Relaxed point defects in AgBa2ScO4 (P4/mmm)

Each is one defect in a periodic cell, named by the atoms that it adds and removes. Nearby atoms may have rearranged, and its site needn't be the most stable one. Unless it was free, the lattice is the bulk crystal's, which may come from another functional.

Sc in place of one O atom (Ag8Ba16O31Sc9, charge -1), loosely relaxed in r2SCAN:
64
Lattice="-8.243 -8.243 0 8.243 -8.243 0 0 -8.243 8.4103" pbc="T T T"
Ag 0.09 -12.337 0.047
Ag 0.089 -4.152 0.047
Ag -4.107 -12.407 0.054
Ag 4.136 -12.323 0.055
Ag -0.001 -16.486 0.156
Sc 5.739 -8.245 1.371
O 3.881 -8.25 1.939
O -4.008 -8.247 1.973
O 0.063 -8.245 1.97
O 4.155 -12.472 2.09
O -4.088 -12.261 2.09
O 0.102 -12.232 2.073
O 0.102 -4.258 2.073
Ba 2.124 -14.343 2.285
Ba -6.118 -10.388 2.292
Ba -1.949 -13.871 2.392
Ba 6.295 -10.86 2.395
Ba 2.102 -10.318 2.359
Ba -2.016 -10.206 2.386
Ba -2.017 -6.283 2.384
Ba 2.102 -6.171 2.358
O -1.976 -16.487 3.362
O 1.93 -16.485 3.92
Sc 4.057 -16.486 4.147
O -0.048 -18.567 4.212
Sc -4.023 -16.487 4.211
O -3.941 -14.418 4.235
O -0.049 -14.407 4.211
O 4.073 -14.441 4.212
O -4.17 -10.289 4.213
O 0.09 -10.276 4.219
O 4.303 -10.313 4.235
O -2.059 -8.243 4.238
O 0.09 -6.21 4.22
Sc -0.044 -16.487 4.266
O 6.229 -12.528 4.334
Sc -8.172 -12.445 4.332
O -6.14 -12.4 4.284
Sc 4.143 -12.403 4.311
Sc -4.1 -12.327 4.311
Sc 0.071 -12.285 4.332
O 2.103 -12.331 4.282
O -2.015 -12.204 4.333
Sc 0.076 -8.244 4.279
O 2.201 -8.243 4.253
Ba 2.069 -18.576 6.068
Ba 2.067 -14.395 6.068
Ba -2.038 -18.691 6.188
O 3.765 -16.483 6.184
Ba -6.146 -14.49 6.169
Ba 6.204 -14.544 6.188
Ba -2.039 -14.281 6.19
Ba -2.038 -10.185 6.184
Ba 2.096 -10.238 6.166
O -3.766 -16.487 6.31
O -0.141 -16.486 6.314
O 0.142 -8.241 6.295
O 0.056 -20.651 6.441
O -4.123 -12.37 6.435
O 4.12 -12.354 6.434
O 0.055 -12.318 6.441
Ag 3.596 -16.48 8.216
Ag -3.962 -16.488 8.355
Ag 0.017 -16.487 8.36

Sc in place of one O atom (Ag8Ba16O31Sc9, charge +2, atomic moments summing to 0.5 μB), loosely relaxed in r2SCAN:
64
Lattice="-8.243 -8.243 0 8.243 -8.243 0 0 -8.243 8.4103" pbc="T T T"
Ag -0.5 -15.879 0.046
Ag -0.503 -12.979 0.04
Ba -3.285 -14.433 1.739
O 4.206 -12.222 2.017
O -4.337 -12.122 2.016
O 3.902 -8.495 2.013
O -4.026 -8.395 2.014
O 0 -8.26 1.998
O 0.003 -4.116 2.007
Ba 2.625 -14.436 2.062
Ba -2.065 -10.291 2.319
Ba 6.172 -10.323 2.317
Ba -6.206 -10.244 2.347
Ba 1.748 -6.187 2.344
O 0.56 -15.928 2.43
Ba 2.036 -10.373 2.352
Ba -1.993 -6.185 2.377
Sc -0.664 -14.413 2.532
O 0.583 -12.929 2.459
O -1.853 -15.918 3.79
O -1.843 -12.938 3.789
O -4.377 -14.426 4.105
O -0.132 -18.503 4.189
O 4.104 -14.427 4.201
Sc -4.134 -12.363 4.196
O 6.221 -12.419 4.234
O -0.134 -10.348 4.195
O -2.021 -8.191 4.236
Sc 4.112 -8.248 4.197
O 0.08 -6.183 4.242
Sc 0.016 -20.582 4.315
Sc 4.171 -12.311 4.29
O -6.153 -12.213 4.252
O -3.878 -10.355 4.3
O 4.365 -10.256 4.301
O 2.091 -8.396 4.252
Sc -4.07 -8.301 4.285
Sc 0.018 -8.271 4.319
Sc 0.09 -16.599 4.361
Sc 0.096 -12.25 4.38
O 2.128 -16.608 4.504
O 2.131 -12.235 4.534
Ba -6.21 -14.423 6.145
Ba -2.174 -14.426 6.065
Ba 6.18 -14.427 6.068
Ba -1.993 -18.668 6.231
Ba 2.131 -18.662 6.209
Ba 2.257 -14.43 6.186
Ba -1.996 -10.182 6.237
Ba 2.136 -10.18 6.219
O 0.1 -20.504 6.388
O -4.013 -16.46 6.372
O 4.24 -16.479 6.434
O -0.133 -16.272 6.373
O -0.146 -12.573 6.386
O -4.016 -12.392 6.374
O 4.256 -12.375 6.438
O 0.103 -8.34 6.388
Ag -4.21 -20.308 8.399
Ag 4.026 -16.791 8.396
Ag -3.974 -16.584 8.396
Ag -0.049 -16.401 8.394
Ag -0.052 -12.453 8.404
Ag -3.983 -12.27 8.398

Sc in place of one O atom (Ag8Ba16O31Sc9, charge +4, atomic moments summing to 0.6 μB), relaxed in r2SCAN:
64
Lattice="-8.243 -8.243 0 8.243 -8.243 0 0 -8.243 8.4103" pbc="T T T"
Ag 4.145 -8.242 0.012
Ag -4.606 -8.243 0.082
Ag -0.097 -8.247 0.184
Ba 2.251 -13.754 1.941
O 0.01 -12.258 1.924
Ba -5.991 -10.976 1.941
O 0.009 -4.226 1.923
O -3.991 -12.564 1.974
O 4.25 -12.165 1.975
O 4.093 -8.243 2.044
O -4.967 -8.243 2.098
O 0.065 -8.242 2.145
Ba -2.152 -14.479 2.3
Ba -2.008 -10.369 2.329
Ba 2.043 -10.166 2.342
Ba 6.091 -10.249 2.301
Ba 2.043 -6.319 2.342
Ba -2.007 -6.117 2.329
Sc 1.389 -16.486 2.789
O 0.243 -18.059 3.469
O 0.243 -14.914 3.467
O 4.16 -14.404 4.088
O 2.057 -12.416 4.133
O -6.185 -12.313 4.134
O -4.083 -10.325 4.09
O -2.114 -8.243 4.052
O -2.024 -12.582 4.183
Sc -4.079 -12.395 4.217
Sc -0.005 -12.398 4.151
Sc 4.165 -12.334 4.216
O 6.219 -12.147 4.182
Sc -0.061 -8.243 4.24
Sc -0.005 -4.087 4.151
Sc -4.204 -16.486 4.3
O -2.132 -16.485 4.318
Sc 4.122 -16.485 4.272
O -4.207 -14.439 4.298
O -0.057 -10.379 4.254
O 4.036 -10.289 4.298
O 1.993 -8.243 4.288
O -0.056 -6.105 4.253
O 2.028 -16.485 4.639
Sc -0.247 -16.486 4.739
Ba 2.187 -18.625 6.122
Ba -6.253 -14.375 6.068
Ba 6.196 -14.436 6.087
Ba 2.19 -14.345 6.121
Ba 1.99 -10.353 6.067
Ba -2.047 -10.292 6.086
O -0.009 -20.304 6.276
Ba -2.308 -18.599 6.267
Ba -2.309 -14.373 6.267
O -0.009 -12.669 6.275
O 4.279 -16.483 6.404
O 4.123 -12.427 6.375
O -4.12 -12.302 6.375
O -0.168 -8.241 6.385
O -4.222 -16.485 6.524
O -0.307 -16.493 6.649
Ag -0.052 -20.428 8.306
Ag -0.052 -12.543 8.306
Ag 4.256 -20.411 8.369
Ag -7.93 -16.486 8.399
Ag 4.257 -12.561 8.369

Sc in place of one Ag atom (Ag7Ba16O32Sc9, charge +2), loosely relaxed in r2SCAN:
64
Lattice="-8.243 -8.243 0 8.243 -8.243 0 0 -8.243 8.4103" pbc="T T T"
Sc 0.617 -15.877 0.012
Ag 0.055 -12.621 -0.001
Ag -4.108 -12.353 0.001
Ag 4.089 -8.251 0.001
Ag -4.382 -8.189 0.001
Ag -0.008 -4.155 0.001
Ag -4.135 -4.135 0
O -0.044 -16.531 1.612
O -4.106 -12.356 2.007
O 0.03 -12.447 1.985
O 4.125 -12.367 2.019
O -0.012 -8.26 1.989
O 4.089 -8.259 2.011
O -4.21 -8.218 1.987
O -0.01 -4.157 2.011
Ba -2.093 -10.335 2.32
Ba 2.085 -10.348 2.317
Ba 6.191 -10.296 2.306
Ba -2.105 -6.153 2.316
Ba 2.08 -6.163 2.264
Ba -2.095 -14.421 2.362
Ba -6.185 -10.337 2.359
Ba 2.141 -14.337 2.493
Sc -0.004 -8.246 4.029
O -0.007 -18.545 4.191
O -2.061 -16.495 4.191
O 2.038 -16.493 4.195
Sc 4.107 -16.497 4.248
O -4.124 -14.424 4.18
O -0.008 -14.446 4.19
O 4.123 -14.424 4.232
O -6.181 -12.366 4.179
O -2.059 -12.363 4.191
O 2.062 -12.362 4.232
O 6.183 -12.366 4.219
Sc -4.105 -12.349 4.179
Sc 4.136 -12.349 4.239
O -4.123 -10.302 4.19
O -0.01 -10.3 4.221
O 4.121 -10.302 4.219
Sc 4.108 -8.254 4.16
O -2.059 -8.25 4.218
O 2.037 -8.247 4.22
O -0.005 -6.206 4.221
Sc -0.012 -4.135 4.163
Sc -0.011 -12.378 4.251
Sc -0.004 -16.488 4.372
Ba -6.097 -14.34 5.933
Ba 2.063 -10.335 6.046
Ba -2.085 -18.573 6.089
Ba 2.088 -18.586 6.095
Ba -2.097 -14.401 6.089
Ba 2.08 -14.404 6.133
Ba 6.155 -14.428 6.052
Ba -2.053 -10.294 6.104
O 0.017 -20.689 6.425
O -4.207 -16.46 6.426
O -0.022 -16.502 6.416
O 4.088 -16.5 6.401
O -4.13 -12.365 6.391
O -0.021 -12.393 6.401
O 4.124 -12.356 6.405
O -0.049 -8.29 6.826
Ag -0.013 -16.498 8.407

Sc in place of one Ag atom (Ag7Ba16O32Sc9, charge +1, atomic moments summing to 0.5 μB), relaxed in r2SCAN:
64
Lattice="-8.243 -8.243 0 8.243 -8.243 0 0 -8.243 8.4103" pbc="T T T"
Sc 0.425 -16.045 0.011
Ag 0.029 -12.514 0.001
Ag -4.112 -12.357 0
Ag 4.115 -12.369 0.001
Ag -4.267 -8.214 0.002
Ag 4.096 -8.242 0
Ag -0.001 -4.148 0.001
O -0.109 -16.599 1.731
O -4.105 -12.355 2.007
O 0.025 -12.37 2.013
O 4.117 -12.375 2.017
O -4.119 -8.23 2.014
O 0.003 -8.244 2.005
O 4.09 -8.246 2.011
O 0.002 -4.162 2.011
Ba -2.092 -14.417 2.348
Ba -6.178 -10.329 2.347
Ba -2.076 -10.316 2.32
Ba 2.068 -10.336 2.32
Ba 6.18 -10.308 2.326
Ba -2.095 -6.171 2.323
Ba 2.071 -6.168 2.306
Ba 2.131 -14.346 2.439
Sc -0.008 -8.25 4.089
O -0.001 -18.546 4.188
O -2.061 -16.489 4.19
O 2.042 -16.49 4.168
Sc 4.113 -16.492 4.215
O -4.119 -14.421 4.181
O -0.005 -14.443 4.167
O 4.122 -14.422 4.228
O -6.179 -12.362 4.182
O -2.062 -12.365 4.201
Sc -0.009 -12.372 4.221
O 2.064 -12.362 4.229
Sc 4.134 -12.352 4.235
O 6.182 -12.367 4.21
Sc -4.109 -12.35 4.182
O -4.125 -10.303 4.201
O -0.002 -10.301 4.225
O 4.118 -10.304 4.209
Sc 4.114 -8.251 4.191
O -2.059 -8.244 4.225
O 2.041 -8.248 4.24
O -0.003 -6.203 4.243
Sc -0.007 -4.13 4.195
Sc -0.007 -16.492 4.306
Ba -6.1 -14.351 5.971
Ba -2.068 -18.555 6.09
Ba 2.071 -18.574 6.089
Ba -2.085 -14.417 6.087
Ba 2.073 -14.413 6.104
Ba 6.163 -14.42 6.06
Ba -2.062 -10.303 6.086
Ba 2.068 -10.327 6.063
O 0.006 -20.616 6.399
O -4.136 -16.466 6.398
O -0.002 -16.485 6.399
O 4.076 -16.491 6.4
O -4.138 -12.373 6.394
O -0.014 -12.401 6.401
O 4.125 -12.354 6.405
O -0.118 -8.357 6.708
Ag 0.003 -16.484 8.407

Sc in place of one Ba atom (Ag8Ba15O32Sc9, charge +1), loosely relaxed in r2SCAN:
64
Lattice="-8.243 -8.243 0 8.243 -8.243 0 0 -8.243 8.4103" pbc="T T T"
Ag 0.258 -16.234 0.019
Ag -0.03 -12.365 0.001
Ag -4.116 -8.276 0.001
Ag -0.042 -8.285 0.019
O 0.592 -15.912 1.98
O -4.088 -12.349 1.982
O -0.151 -12.321 2.011
O 4.293 -12.209 1.969
O -4.073 -8.399 2.011
O -0.007 -8.261 2.019
O 4.114 -8.293 1.987
O -0.041 -4.143 1.989
Ba -2.004 -14.408 2.308
Ba 2.035 -10.356 2.283
Ba -6.163 -10.251 2.303
Ba -2.08 -10.317 2.312
Ba 6.151 -10.336 2.302
Ba -2.111 -6.214 2.279
Ba 2.055 -6.183 2.33
Sc 1.847 -14.642 3.094
O 3.884 -14.472 3.923
O 2.018 -12.597 3.926
O 0.008 -18.528 4.109
O -2.042 -16.48 4.112
Sc 4.077 -12.411 4.088
O 2.037 -16.371 4.234
O 0.118 -14.452 4.232
O -4.123 -14.435 4.18
O -6.189 -12.364 4.18
Sc -4.129 -12.373 4.18
O -2.058 -12.403 4.245
O 6.144 -12.433 4.211
Sc -0.013 -12.349 4.198
O -4.163 -10.302 4.243
O 0.036 -10.312 4.24
O 4.057 -10.345 4.208
Sc -4.1 -8.259 4.205
Sc 4.112 -8.253 4.158
O -2.068 -8.205 4.241
Sc 0.009 -8.234 4.173
O 2.062 -8.239 4.196
O 0.009 -6.183 4.196
Sc -0.006 -4.133 4.16
Sc -0.047 -16.533 4.385
Ba -2.148 -18.633 6.065
Ba 2.075 -18.633 6.09
Ba -6.176 -14.414 6.092
Ba -2.136 -14.418 6.083
Ba 6.244 -14.433 6.082
Ba -2.039 -10.284 6.094
Ba 2.061 -10.256 6.078
Ba 2.085 -14.391 6.264
O -0.008 -20.574 6.384
O -4.098 -16.486 6.382
O -0.066 -16.549 6.423
O 4.112 -16.388 6.383
O 4.015 -12.468 6.35
O -4.168 -12.407 6.381
O 0.086 -12.368 6.385
O -0.018 -8.253 6.44
Ag 4.124 -16.481 8.394
Ag -4.109 -12.354 8.392
Ag 0.005 -12.365 8.397
Ag 4.1 -12.389 8.379
